Relaxed crystal structures

TaNb2Bi (P42/mmc), relaxed in r2SCAN+rVV10:
{"group": "P4_2/mmc", "cell": {"a": 5.332, "c": 5.349}, "sites": [["Bi", "2c", 0, 0.5, 0], ["Ta", "2e", 0, 0, 0.25], ["Nb", "4k", 0.249, 0.5, 0.5]]}

Ta3Bi (P4/nmm), relaxed in r2SCAN+rVV10:
{"group": "P4/nmm", "origin": 2, "cell": {"a": 3.386, "c": 14.776}, "sites": [["Ta", "2c", 0.25, 0.25, 0.0561], ["Ta", "2c", 0.25, 0.25, 0.8366], ["Ta", "2c", 0.25, 0.25, 0.2621], ["Bi", "2c", 0.25, 0.25, 0.6103]]}

Ta2BBi (Cmcm), relaxed in r2SCAN:
{"group": "Cmcm", "cell": {"a": 3.297, "b": 28.344, "c": 3.173}, "sites": [["B", "4c", 0, 0.0185, 0.25], ["Ta", "4c", 0, 0.4555, 0.25], ["Ta", "4c", 0, 0.1071, 0.25], ["Bi", "4c", 0, 0.3187, 0.25]]}

Nb2VBi (P42/mmc), relaxed in r2SCAN:
{"group": "P4_2/mmc", "cell": {"a": 5.3, "c": 5.229}, "sites": [["Bi", "2c", 0, 0.5, 0], ["V", "2e", 0, 0, 0.25], ["Nb", "4k", 0.2517, 0.5, 0.5]]}

Nb5SiBi2 (I4/mcm), relaxed in r2SCAN:
{"group": "I4/mcm", "cell": {"a": 10.776, "c": 5.208}, "sites": [["Nb", "4b", 0, 0.5, 0.25], ["Nb", "16k", 0.0684, 0.2052, 0], ["Si", "4a", 0, 0, 0.25], ["Bi", "8h", 0.1686, 0.6686, 0]]}

Nb4SiBi2 (I4/mcm), relaxed in r2SCAN+rVV10:
{"group": "I4/mcm", "cell": {"a": 10.606, "c": 4.925}, "sites": [["Nb", "16k", 0.0851, 0.1999, 0], ["Si", "4a", 0, 0, 0.25], ["Bi", "8h", 0.1365, 0.6365, 0]]}

Hf5IrBi2 (I4/mcm), relaxed in r2SCAN:
{"group": "I4/mcm", "cell": {"a": 11.096, "c": 5.636}, "sites": [["Hf", "4b", 0, 0.5, 0.25], ["Hf", "16k", 0.0702, 0.2062, 0], ["Ir", "4a", 0, 0, 0.25], ["Bi", "8h", 0.1658, 0.6658, 0]]}

Hf5PtBi2 (I4/mcm), relaxed in r2SCAN+rVV10:
{"group": "I4/mcm", "cell": {"a": 11.087, "c": 5.559}, "sites": [["Hf", "4b", 0, 0.5, 0.25], ["Hf", "16k", 0.0727, 0.212, 0], ["Pt", "4a", 0, 0, 0.25], ["Bi", "8h", 0.1656, 0.6656, 0]]}

Hf5AuBi2 (I4/mcm), relaxed in r2SCAN+rVV10:
{"group": "I4/mcm", "cell": {"a": 11.088, "c": 5.61}, "sites": [["Hf", "4b", 0, 0.5, 0.25], ["Hf", "16k", 0.0737, 0.2182, 0], ["Au", "4a", 0, 0, 0.25], ["Bi", "8h", 0.1663, 0.6663, 0]]}

Hf5AuBi2 (Pnma), relaxed in r2SCAN+rVV10:
{"group": "Pnma", "cell": {"a": 10.957, "b": 8.68, "c": 7.404}, "sites": [["Hf", "8d", 0.0576, 0.0675, 0.6803], ["Hf", "4c", 0.2122, 0.25, 0.3501], ["Hf", "4c", 0.2939, 0.25, 0.8314], ["Hf", "4c", 0.4955, 0.25, 0.4773], ["Bi", "8d", 0.1775, 1.0026, 0.0658], ["Au", "4c", 0.9547, 0.25, 0.3875]]}

Hf5AuBi2 (Cmcm), relaxed in r2SCAN+rVV10:
{"group": "Cmcm", "cell": {"a": 14.353, "b": 8.538, "c": 5.716}, "sites": [["Hf", "8e", 0.3415, 0, 0], ["Hf", "4c", 0, 0.2621, 0.25], ["Hf", "8g", 0.112, 0.8787, 0.25], ["Au", "4c", 0, 0.6151, 0.25], ["Bi", "8g", 0.3037, 0.6922, 0.25]]}
